Relaxed crystal structures

ZrTiRu2Te2 (P-4m2), relaxed in r2SCAN:
{"group": "P-4m2", "cell": {"a": 4.386, "c": 6.199}, "sites": [["Ti", "1a", 0, 0, 0], ["Zr", "1c", 0.5, 0.5, 0.5], ["Te", "1b", 0.5, 0.5, 0], ["Te", "1d", 0, 0, 0.5], ["Ru", "2g", 0, 0.5, 0.2427]]}

PtGeTe (Pca21), relaxed in PBEsol:
{"group": "Pca2_1", "cell": {"a": 6.252, "b": 6.287, "c": 6.239}, "sites": [["Pt", "4a", 0.9857, 0.2679, 0], ["Te", "4a", 0.6199, 0.8636, 0.6135], ["Ge", "4a", 0.3728, 0.6162, 0.3671]]}
